Relaxed crystal structures

RaPbBr4 (P4/mmm), relaxed in r2SCAN+rVV10:
{"group": "P4/mmm", "cell": {"a": 5.334, "c": 7.651}, "sites": [["Pb", "1a", 0, 0, 0], ["Ra", "1d", 0.5, 0.5, 0.5], ["Br", "4i", 0, 0.5, 0.2337]]}

TlPbBr3 (Cmcm), relaxed in r2SCAN+rVV10:
{"group": "Cmcm", "cell": {"a": 4.381, "b": 13.907, "c": 11.135}, "sites": [["Tl", "4c", 0, 0.2479, 0.25], ["Pb", "4a", 0, 0, 0], ["Br", "4c", 0, 0.9222, 0.25], ["Br", "8f", 0, 0.6439, 0.4445]]}
